Relaxed surfaces of NaCdBi (Pnma)

Miller indices refer to the conventional cell with roughly a = 8.0 Å, b = 4.8 Å, c = 8.7 Å. A slab's termination, or an adsorbate's site, needn't be the most stable one. Unless it was free, the lattice is the bulk crystal's, which may come from another functional.

A (100) slab (8 Bi, 8 Cd and 8 Na atoms), relaxed in r2SCAN+rVV10:
24
Lattice="4.7852 0 0 0 8.7774 0 0 0 30.5676" pbc="T T F"
Na 1.196 2.635 7.602
Bi 3.589 1.065 8.961
Cd 1.196 8.207 9.069
Bi 1.196 5.323 9.245
Cd 3.589 3.823 10.22
Na 3.589 7.179 11.109
Na 1.196 1.686 11.531
Cd 1.196 4.987 12.288
Bi 3.589 3.477 13.25
Bi 1.196 7.79 13.4
Cd 3.589 0.628 14.107
Na 3.589 6.027 15.125
Na 1.196 2.751 15.442
Cd 1.196 8.149 16.461
Bi 3.589 0.988 17.168
Bi 1.196 5.301 17.317
Cd 3.589 3.79 18.279
Na 3.589 7.091 19.037
Na 1.196 1.598 19.459
Cd 1.196 4.955 20.348
Bi 3.589 3.455 21.322
Cd 3.589 0.571 21.498
Bi 1.196 7.712 21.606
Na 3.589 6.142 22.966

A (100) slab (8 Bi, 8 Cd and 8 Na atoms), relaxed in r2SCAN+rVV10:
24
Lattice="4.7852 0 0 0 8.7774 0 0 0 31.222" pbc="T T F"
Na 3.589 6.48 8.015
Bi 3.589 0.81 9.118
Bi 1.196 5.13 9.638
Cd 1.196 8.114 9.699
Cd 3.589 3.514 10.331
Na 3.589 7.116 11.589
Na 1.196 1.695 11.759
Cd 1.196 5.031 12.682
Bi 3.589 3.461 13.427
Bi 1.196 7.839 13.745
Cd 3.589 0.667 14.452
Na 3.589 5.979 15.479
Na 1.196 2.799 15.743
Cd 1.196 8.11 16.77
Bi 3.589 0.938 17.478
Bi 1.196 5.316 17.795
Cd 3.589 3.746 18.54
Na 3.589 7.083 19.463
Na 1.196 1.661 19.633
Cd 1.196 5.263 20.891
Cd 3.589 0.664 21.523
Bi 3.589 3.647 21.584
Bi 1.196 7.967 22.104
Na 1.196 2.297 23.207

A (201) slab (12 Bi, 12 Cd and 12 Na atoms), relaxed in r2SCAN+rVV10:
36
Lattice="4.7852 0 0 0 19.3073 0 0 0 24.7272" pbc="T T F"
Bi 1.196 17.638 7.153
Na 1.196 2.656 8.03
Cd 3.589 18.983 7.99
Bi 1.196 5.852 8.26
Na 1.196 11.511 8.253
Cd 1.196 15.017 8.369
Bi 3.589 13.439 8.906
Na 3.589 8.04 9.148
Cd 3.589 4.753 9.598
Na 3.589 16.502 10.022
Cd 1.196 19.14 9.993
Bi 3.589 1.729 10.097
Bi 1.196 9.673 10.845
Cd 1.196 6.622 11.139
Cd 3.589 11.492 11.172
Na 1.196 13.879 11.557
Na 1.196 3.289 11.837
Bi 1.196 17.062 12.103
Bi 3.589 5.591 12.624
Na 3.589 0.057 12.89
Na 3.589 8.774 13.17
Cd 1.196 11.161 13.555
Cd 3.589 16.031 13.589
Bi 3.589 12.98 13.882
Bi 1.196 1.617 14.63
Cd 3.589 3.513 14.735
Na 1.196 6.151 14.705
Cd 1.196 17.901 15.129
Na 1.196 14.613 15.579
Bi 1.196 9.214 15.822
Cd 3.589 7.637 16.358
Na 3.589 11.142 16.474
Bi 3.589 16.802 16.467
Na 3.589 0.69 16.697
Cd 1.196 3.67 16.738
Bi 3.589 5.015 17.574

A (013) slab (20 Bi, 20 Cd and 20 Na atoms), relaxed in r2SCAN+rVV10:
60
Lattice="8.0374 0 0 0 16.8264 0 0 0 25.83" pbc="T T F"
Bi 1.778 4.57 7.478
Bi 2.241 12.983 7.478
Na 0.011 1.727 7.618
Na 4.008 10.14 7.618
Bi 6.311 7.84 7.855
Bi 5.745 16.253 7.855
Cd 7.016 5.05 8.246
Cd 1.13 7.334 8.209
Cd 5.04 13.463 8.246
Cd 2.889 15.747 8.209
Na 3.956 2.185 8.545
Na 0.063 10.598 8.545
Na 3.929 5.967 9.643
Na 0.09 14.38 9.643
Cd 1.163 3.573 10.189
Cd 2.856 11.987 10.189
Bi 1.653 0.579 10.296
Bi 2.366 8.992 10.296
Cd 6.621 0.552 10.412
Cd 5.435 8.966 10.412
Bi 6.118 3.534 10.575
Bi 5.938 11.948 10.575
Na 7.909 6.623 11.094
Na 4.147 15.037 11.094
Na 3.809 1.877 12.511
Na 0.209 10.291 12.511
Bi 2.142 4.814 12.681
Bi 1.876 13.227 12.681
Cd 5.128 5.085 12.916
Cd 2.91 7.659 12.914
Cd 6.928 13.498 12.916
Cd 1.109 16.072 12.914
Bi 5.895 7.93 13.149
Bi 6.161 16.343 13.149
Na 7.828 2.453 13.319
Na 4.228 10.866 13.319
Na 0.129 6.12 14.736
Na 3.89 14.534 14.736
Bi 2.099 0.796 15.255
Bi 1.919 9.209 15.255
Cd 2.603 3.778 15.418
Cd 1.416 12.192 15.418
Bi 5.672 3.751 15.534
Bi 6.384 12.165 15.534
Cd 5.181 0.757 15.641
Cd 6.875 9.17 15.641
Na 4.108 6.777 16.187
Na 7.948 15.19 16.187
Na 7.975 2.146 17.285
Na 4.081 10.559 17.285
Cd 6.908 5.41 17.621
Cd 1.021 7.694 17.584
Cd 5.149 13.823 17.621
Cd 2.998 16.107 17.584
Bi 1.727 4.904 17.975
Bi 2.292 13.317 17.975
Na 4.03 2.604 18.212
Na 8.027 11.017 18.212
Bi 6.26 8.174 18.352
Bi 5.796 16.587 18.352

A (112) slab (16 Bi, 16 Cd and 16 Na atoms), relaxed in r2SCAN+rVV10:
48
Lattice="9.354 0 0 -4.4581 12.0277 0 0 0 25.3894" pbc="T T F"
Bi 5.266 9.124 7.188
Bi 6.138 0.048 7.407
Cd 7.901 2.23 7.826
Na -1.5 11.19 7.809
Na 0.772 4.893 8.127
Cd 4.582 6.603 8.379
Cd -1.875 7.856 8.541
Bi 1.291 1.796 8.625
Na 4.491 2.665 8.552
Na 2.124 9.001 8.571
Bi 6.988 4.929 8.763
Cd 4.371 11.376 8.865
Cd 1.182 11.924 10.263
Bi 2.575 6.224 10.431
Bi -0.649 9.527 10.596
Na 5.372 8.536 10.935
Na 7.922 2.292 11.025
Cd 2.006 3.32 11.037
Cd 5.276 4.951 11.241
Na 1.954 0.043 11.529
Na -0.648 6.131 11.492
Bi 3.675 11.049 11.817
Bi 4.646 2.139 11.951
Cd 1.88 8.698 11.986
Bi 0.25 3.483 13.439
Cd -1.443 8.952 13.403
Bi 6.117 6.601 13.573
Na 2.942 5.579 13.86
Na 1.086 11.519 13.897
Cd 8.974 0.671 14.149
Cd 2.89 2.302 14.352
Na 6.328 3.331 14.365
Na 4.42 9.114 14.455
Bi 1.087 8.123 14.794
Bi -2.137 11.426 14.958
Cd -0.744 5.726 15.127
Cd 5.421 6.274 16.524
Bi 7.262 0.693 16.626
Na 0.405 2.957 16.838
Bi 3.605 3.826 16.764
Na -1.686 8.649 16.818
Cd 2.312 9.794 16.849
Cd 5.209 11.047 17.011
Na 4.124 0.729 17.262
Cd 6.349 3.392 17.563
Na 1.938 6.46 17.58
Bi -1.242 5.574 17.983
Bi 4.526 8.526 18.201

A (101) slab (8 Bi, 8 Cd and 8 Na atoms), relaxed in r2SCAN+rVV10 with the first 12 atoms held:
24
Lattice="4.7852 0 0 0 11.9014 0 0 0 24.8313" pbc="T T F"
Cd 1.196 1.747 9.881
Bi 3.589 8.459 10.177
Cd 1.196 6.793 10.709
Na 3.589 4.301 11.219
Bi 3.589 1.071 11.494
Na 1.196 10.473 11.46
Bi 1.196 5.403 13.338
Na 3.589 7.902 13.371
Na 1.196 2.172 13.612
Cd 3.589 11.582 14.122
Bi 1.196 9.916 14.654
Cd 3.589 4.726 14.951
Na 3.589 2.358 7.302
Bi 1.196 0.044 7.367
Na 1.196 8.833 7.917
Bi 1.196 4.464 8.477
Cd 3.589 6.049 8.539
Cd 3.589 11.297 8.935
Cd 1.196 7.078 15.897
Cd 1.196 0.424 16.292
Bi 3.589 2.01 16.354
Na 3.589 9.542 16.915
Na 1.196 4.115 17.53
Bi 3.589 6.429 17.464

A (010) slab (12 Bi, 12 Cd and 12 Na atoms), relaxed in r2SCAN+rVV10:
36
Lattice="8.0374 0 0 0 8.7774 0 0 0 26.783" pbc="T T F"
Bi 5.693 5.122 7.211
Bi 1.674 8.044 7.211
Na 3.815 1.685 7.585
Na 7.834 2.704 7.585
Cd 2.865 5.459 7.67
Cd 6.883 7.707 7.67
Bi 6.13 0.987 9.729
Bi 2.112 3.402 9.729
Cd 1.145 0.491 9.804
Cd 5.164 3.898 9.804
Na 0.143 5.885 9.904
Na 4.161 7.281 9.904
Na 3.863 1.637 12.142
Na 7.882 2.752 12.142
Cd 2.865 5.044 12.101
Cd 6.884 8.123 12.101
Bi 5.873 5.329 12.286
Bi 1.854 7.837 12.286
Bi 6.183 0.941 14.497
Bi 2.164 3.448 14.497
Na 0.156 6.025 14.641
Na 4.175 7.141 14.641
Cd 1.154 0.655 14.682
Cd 5.172 3.734 14.682
Na 3.876 1.496 16.879
Na 7.895 2.893 16.879
Cd 2.874 4.88 16.979
Cd 6.892 8.286 16.979
Bi 5.926 5.375 17.054
Bi 1.907 7.791 17.054
Cd 1.154 1.07 19.113
Cd 5.173 3.318 19.113
Na 0.203 6.074 19.198
Na 4.222 7.092 19.198
Bi 6.363 0.733 19.572
Bi 2.344 3.656 19.572

A (210) slab (16 Bi, 16 Cd and 16 Na atoms), relaxed in r2SCAN+rVV10:
48
Lattice="8.7774 0 0 0 12.4977 0 0 0 25.7956" pbc="T T F"
Bi 5.329 0.532 6.987
Bi 7.837 6.781 6.987
Na 7.094 3.426 7.509
Na 6.072 9.675 7.509
Cd 7.737 0.102 8.407
Cd 5.429 6.351 8.407
Cd 3.975 2.237 8.778
Na 1.478 5.379 8.825
Cd 0.414 8.486 8.778
Na 2.911 11.628 8.825
Bi 1.03 2.118 8.995
Bi 3.359 8.367 8.995
Bi 5.31 4.201 10.468
Bi 7.856 10.45 10.468
Na 5.952 0.818 10.916
Na 7.214 7.067 10.916
Cd 8.163 3.45 11.129
Cd 5.003 9.699 11.129
Cd 0.672 0.31 11.406
Cd 3.716 6.559 11.406
Na 2.765 2.888 12.048
Na 1.623 9.137 12.048
Bi 0.967 5.729 12.243
Bi 3.422 11.978 12.243
Bi 7.811 1.599 13.553
Bi 5.356 7.848 13.553
Na 6.012 4.441 13.748
Na 7.154 10.69 13.748
Cd 5.061 0.77 14.39
Cd 8.105 7.019 14.39
Cd 0.614 3.879 14.666
Cd 3.775 10.128 14.666
Na 1.563 0.262 14.88
Na 2.826 6.511 14.88
Bi 3.467 3.127 15.328
Bi 0.922 9.376 15.328
Bi 7.747 5.211 16.801
Bi 5.419 11.46 16.801
Na 7.299 1.95 16.971
Cd 4.803 5.092 17.017
Na 5.867 8.199 16.971
Cd 8.363 11.341 17.017
Cd 3.349 0.978 17.389
Cd 1.04 7.227 17.389
Na 1.683 3.903 18.287
Na 2.706 10.152 18.287
Bi 0.94 0.548 18.808
Bi 3.448 6.797 18.808

A (011) slab (12 Bi, 12 Cd and 12 Na atoms), relaxed in r2SCAN+rVV10:
36
Lattice="8.0374 0 0 0 9.9971 0 0 0 26.849" pbc="T T F"
Na 4.217 0.138 7.681
Na 7.839 5.137 7.681
Bi 6.087 2.546 8.455
Bi 5.969 7.544 8.455
Cd 0.861 2.094 8.766
Cd 3.158 7.093 8.766
Bi 2.178 4.568 9.762
Bi 1.841 9.566 9.762
Cd 5.26 4.974 9.94
Cd 6.796 9.972 9.94
Na 3.907 1.916 11.033
Na 0.112 6.914 11.033
Na 7.768 3.029 11.68
Na 4.289 8.028 11.68
Cd 2.842 4.995 12.626
Cd 1.176 9.993 12.626
Bi 6.218 0.271 12.878
Bi 5.839 5.27 12.878
Bi 2.199 2.437 13.971
Bi 1.82 7.436 13.971
Cd 5.195 2.712 14.223
Cd 6.861 7.711 14.223
Na 0.27 4.678 15.169
Na 3.749 9.676 15.169
Na 7.925 0.792 15.816
Na 4.131 5.791 15.816
Cd 2.777 2.733 16.909
Cd 1.242 7.731 16.909
Bi 5.859 3.139 17.087
Bi 6.197 8.137 17.087
Cd 4.88 0.614 18.083
Cd 7.176 5.612 18.083
Bi 2.068 0.162 18.394
Bi 1.951 5.161 18.394
Na 0.198 2.57 19.168
Na 3.82 7.569 19.168

A (012) slab (16 Bi, 16 Cd and 16 Na atoms), relaxed in r2SCAN+rVV10:
48
Lattice="8.0374 0 0 0 12.986 0 0 0 26.8719" pbc="T T F"
Bi 6.2 6.815 7.437
Na 7.86 9.541 7.585
Bi 1.849 3.603 7.674
Cd 1.041 6.405 7.74
Na 0.056 0.947 8.366
Cd 7.08 4.236 8.418
Bi 5.902 11.639 9.03
Na 4.083 1.551 9.111
Cd 3.058 11.319 9.343
Bi 2.285 8.522 9.387
Na 3.935 5.439 9.538
Cd 5.322 8.656 9.572
Cd 1.248 3.193 10.54
Na 7.835 6.437 10.748
Bi 6.172 3.196 10.971
Bi 1.775 0.266 11.15
Cd 6.737 0.272 11.335
Na 0.138 10.2 11.349
Cd 2.8 7.85 12.222
Na 4.164 10.995 12.361
Bi 5.794 8.083 12.512
Bi 2.14 5.001 12.69
Cd 5.13 5.234 12.895
Na 3.854 1.986 13.068
Na 7.873 2.743 13.804
Cd 1.111 12.481 13.977
Bi 6.158 12.715 14.182
Bi 1.775 9.633 14.36
Na 0.146 6.72 14.511
Cd 6.819 9.865 14.65
Cd 2.718 4.457 15.537
Na 4.156 7.516 15.523
Bi 5.794 4.464 15.722
Bi 2.153 1.533 15.901
Na 3.816 11.279 16.124
Cd 5.267 1.537 16.332
Cd 1.304 9.06 17.3
Na 7.954 12.277 17.334
Cd 7.076 6.396 17.529
Bi 6.304 9.194 17.485
Na 0.064 3.179 17.761
Bi 1.884 6.077 17.841
Cd 3.061 0.494 18.454
Na 4.075 3.782 18.506
Cd 5.06 11.311 19.132
Bi 5.868 1.127 19.198
Na 3.842 8.175 19.287
Bi 2.181 10.901 19.435
